Relaxed structures: amorphous Ga43In31Zn26 oxide

A learned potential made each cell by melting and quenching, and DFT then relaxed it at 0 K.

A cell of the glass, with its volume free (Ga17In13O56Zn11), relaxed in r2SCAN+rVV10:
97
Lattice="10.7391 0 0 0 10.7391 0 0 0 10.7391" pbc="T T T"
O 4.416 3.425 0.054
O 9.6 4.062 0.062
O 4.455 0.057 0.2
In 7.408 4.051 0.198
Ga 3.172 4.828 0.175
Zn 9.171 9.069 0.36
In 3.244 1.735 0.519
O 7.404 2.044 0.467
O 1.857 3.521 0.54
O 2.954 6.54 0.754
Zn 5.943 9.851 0.826
O 1.346 8.626 1.228
Ga 1.03 10.463 1.205
O 9.947 10.68 1.242
Ga 0.221 3.872 1.347
O 6.07 5.01 1.528
Ga 7.21 6.697 1.547
O 5.87 8.061 1.738
In 8.653 1.391 1.977
O 8.632 8.008 1.981
O 2.117 0.88 2.098
O 0.502 5.528 2.142
O 7.044 10.691 2.397
In 1.956 7.01 2.503
O 10.099 2.785 2.595
O 8.046 5.512 2.889
Ga 6.661 4.271 3.143
Ga 7.789 9.133 3.199
Ga 4.967 8.427 3.335
O 4.666 2.136 3.459
O 7.498 2.609 3.493
In 9.849 6.124 3.549
O 4.502 10.187 3.471
Ga 5.892 0.78 3.646
O 3.517 7.412 3.888
In 2.826 0.668 4.002
O 0.626 7.559 4.044
O 6.543 8.266 4.318
O 8.947 10.031 4.291
O 3.112 4.317 4.423
In 9.327 2.985 4.606
O 5.71 4.712 4.659
O 1.12 1.794 4.804
Ga 4.432 3.149 5.018
O 10.583 4.679 4.999
Zn 4.115 5.87 4.98
Zn 9.995 8.593 4.996
Zn 1.494 3.68 5.126
O 1.758 9.935 5.124
O 6.458 0.541 5.367
O 8.947 6.897 5.377
In 1.913 7.995 5.702
O 3.591 1.47 5.849
Ga 0.469 0.412 5.903
Zn 7.155 7.492 5.961
O 9.57 1.533 6.094
In 8.221 10.646 6.289
O 8.484 4.039 6.37
Zn 6.675 4.527 6.457
Ga 9.716 5.562 6.58
O 3.245 6.68 6.572
O 10.218 9.676 6.623
O 5.34 3.129 6.745
O 0.493 6.914 6.927
In 5.246 0.841 7.04
O 2.248 3.702 7.035
O 6.12 6.318 7.122
O 7.784 8.803 7.315
Ga 2.529 1.952 7.352
O 1.255 0.693 7.594
Zn 9.602 2.763 7.71
In 1.705 5.48 7.946
Zn 9.82 8.217 7.936
O 4.868 9.622 7.915
O 7.044 0.559 8.059
O 10.497 4.455 8.056
O 8.878 6.431 8.226
In 4.359 7.383 8.199
O 3.849 1.641 8.63
In 4.759 3.625 8.714
Ga 6.636 9.383 8.678
Ga 7.096 6.302 8.869
O 9.671 1.379 9.037
O 6.688 4.429 9.007
O 2.704 8.402 9.046
Ga 0.265 0.136 9.095
O 3.545 5.364 9.059
O 5.996 7.695 9.425
Zn 3.503 10.17 9.396
Ga 9.827 5.474 9.624
O 10.453 9.118 9.556
Zn 7.932 0.981 9.728
O 0.755 6.26 9.777
O 1.708 0.331 10.272
O 7.492 9.827 10.312
Ga 1.708 7.704 10.396
O 8.023 6.2 10.623

A cell of the glass, with its volume free (Ga18In14O59Zn11), relaxed in r2SCAN+rVV10:
102
Lattice="10.7734 0 0 0 10.7734 0 0 0 10.7734" pbc="T T T"
O 10.419 1.735 0.02
In 1.489 4.872 0.189
In 6.844 5.689 0.277
O 8.494 9.584 0.277
O 5.048 1.876 0.444
In 3.834 10.768 0.439
Zn 8.795 3.202 0.742
O 3.42 8.704 0.742
O 10.196 6.865 0.805
Ga 1.675 8.1 0.791
O 2.485 3.235 0.952
O 10.438 4.16 1.044
Ga 4.289 3.398 1.197
Ga 4.148 6.873 1.183
O 7.98 1.484 1.277
Zn 1.122 1.873 1.297
O 5.02 5.103 1.277
O 2.292 6.432 1.426
O 7.332 7.498 1.396
O 0.483 9.295 1.459
O 5.63 10.278 1.649
In 9.278 8.508 1.861
O 7.92 4.68 1.977
O 2.434 0.566 2.108
Ga 9.683 5.516 2.086
Ga 6.216 1.205 2.204
O 5.195 2.773 2.727
O 4.95 7.486 2.728
Zn 9.018 1.264 2.968
O 0.043 1.84 3.019
Ga 6.945 7.262 3.25
In 0.804 10.067 3.339
O 9.418 10.077 3.326
O 8.842 6.782 3.442
Zn 4.98 9.523 3.411
In 6.535 4.05 3.485
O 0.127 5.068 3.514
Ga 3.014 1.237 3.756
O 7.282 1.261 3.821
Ga 0.523 3.291 4.038
O 4.657 0.577 4.068
O 2.378 2.952 4.145
O 6.686 8.839 4.113
Zn 1.344 6.454 4.331
Ga 4.375 6.972 4.423
O 0.737 8.25 4.375
O 3.1 5.691 4.525
O 6.04 5.973 4.485
O 3.718 8.65 4.793
O 1.855 0.224 4.878
In 7.924 10.245 4.917
O 7.912 3.931 4.992
In 9.365 5.461 5.141
Ga 3.328 4.031 5.315
O 5.044 3.365 5.475
Zn 5.385 1.368 5.714
O 10.505 3.495 5.677
O 9.381 0.768 6.149
O 0.295 6.17 6.152
Ga 2.989 9.619 6.197
Zn 0.548 0.719 6.283
Zn 8.751 2.606 6.33
O 8.712 8.819 6.321
In 6.355 4.809 6.409
In 10.705 8.208 6.353
O 6.634 0.128 6.595
O 3.839 0.428 6.838
O 8.08 5.962 6.777
O 2.493 4.194 6.935
O 1.29 9.638 7.041
Zn 0.576 4.469 7.332
O 7.126 3.251 7.607
O 3.926 8.609 7.561
O 1.301 1.845 7.732
O 4.93 5.623 7.678
Zn 5.437 9.826 7.774
In 8.429 10.358 7.814
Ga 8.131 7.371 7.949
O 9.748 3.235 8.203
Ga 2.989 1.241 8.264
Ga 3.745 4.312 8.271
O 9.867 7.915 8.373
O 4.25 2.581 8.616
O 7.068 8.733 8.579
Ga 8.274 4.215 8.759
Ga 10.67 1.791 8.93
In 3.825 7.141 8.896
O 10.213 10.726 8.945
Zn 1.106 9.682 9.05
O 7.943 1.05 9.228
O 0.428 5.22 9.19
In 6.128 1.953 9.391
O 8.241 6.001 9.418
O 5.345 10.557 9.613
O 2.377 0.297 9.73
O 3.202 5.32 9.712
Ga 10.483 6.823 9.678
O 1.412 7.873 9.727
O 7.275 3.679 10.272
O 5.323 7.217 10.419
Ga 8.978 0.496 10.667
In 6.482 9.064 10.72

A cell of the glass, with its volume free (Ga19In13O59Zn11), relaxed in r2SCAN+rVV10:
102
Lattice="10.7968 0 0 0 10.7968 0 0 0 10.7968" pbc="T T T"
Ga 1.102 2.141 0.09
O 2.036 0.574 0.339
Ga 7.891 3.743 0.396
Ga 4.013 0.827 0.482
O 8.877 7.383 0.506
O 3.96 9.672 0.465
In 5.979 9.268 0.642
O 3.588 2.59 0.732
O 6.972 5.217 0.987
In 9.106 0.623 1.207
O 5.683 0.673 1.317
O 4.29 5.055 1.282
O 10.057 9.559 1.343
O 0.715 3.331 1.469
O 7.973 2.381 1.616
Ga 10.419 4.94 1.559
Ga 2.562 5.834 1.864
Zn 0.575 8.218 1.941
Ga 4.082 3.466 2.236
O 6.451 8.003 2.23
O 0.714 6.264 2.25
In 8.44 8.548 2.313
Zn 5.626 6.173 2.352
O 7.933 10.671 2.936
Ga 6.441 1.12 3.005
O 10.296 1.416 3.045
O 3.57 6.794 3.043
Ga 1.093 2.578 3.112
O 2.552 4.117 3.12
O 9.398 4.768 3.075
Zn 8.917 2.949 3.297
O 1.783 8.79 3.295
O 2.536 1.411 3.385
O 5.104 2.69 3.494
Zn 1.736 10.549 3.632
O 6.266 5.41 4.107
O 9.533 8.627 4.094
O 5.314 0.075 4.204
O 7.411 2.3 4.293
Zn 10.624 5.402 4.389
Ga 2.637 7.627 4.477
In 9.484 10.778 4.515
O 0.542 3.465 4.697
Ga 6.058 3.725 4.896
In 3.954 1.432 5.033
Ga 2.517 4.398 4.973
O 1.608 6.027 5.111
O 0.747 0.244 5.26
Ga 5.415 6.431 5.449
Zn 8.726 7.568 5.428
O 4.28 7.941 5.351
In 5.876 9.374 5.449
O 4.224 4.865 5.585
O 6.913 7.6 5.819
O 7.837 10.356 5.906
Ga 0.637 2.072 5.984
O 2.54 2.801 6.053
O 9.883 6.183 6.08
O 9.588 1.623 6.197
O 5.425 2.372 6.242
O 1.469 8.319 6.154
In 7.468 1.787 6.349
O 7.37 4.007 6.511
O 3.411 0.254 6.814
Ga 0.737 6.789 6.845
In 1.304 10.096 7.137
Zn 8.872 5.04 7.326
Zn 3.692 5.361 7.424
O 5.417 6.228 7.445
O 5.732 9.317 7.639
O 1.106 1.351 7.737
Ga 8.339 10.016 7.696
O 1.975 5.802 7.911
O 10.153 3.734 7.952
In 3.113 2.179 8.071
Ga 6.507 7.583 8.176
Ga 4.236 10.137 8.228
O 7.84 0.932 8.259
In 6.259 4.263 8.28
O 8.234 8.317 8.268
O 10.186 10.092 8.302
In 9.893 1.677 8.443
O 4.254 3.886 8.64
O 10.766 6.955 8.684
O 7.656 5.776 8.806
O 2.647 9.24 8.757
O 4.516 0.857 9.345
In 0.437 4.846 9.322
Zn 1.937 7.176 9.426
O 1.808 3.179 9.541
O 7.001 2.995 9.766
In 9.83 8.551 9.853
Zn 6.698 1.097 9.955
O 6.079 7.641 10.044
Zn 3.464 4.263 10.383
O 10.197 1.544 10.464
Ga 7.467 6.471 10.565
Ga 2.269 9.656 10.573
O 2.067 5.668 10.743
O 7.682 10.326 10.666
O 9.592 4.602 10.766
O 1.078 8.336 10.783
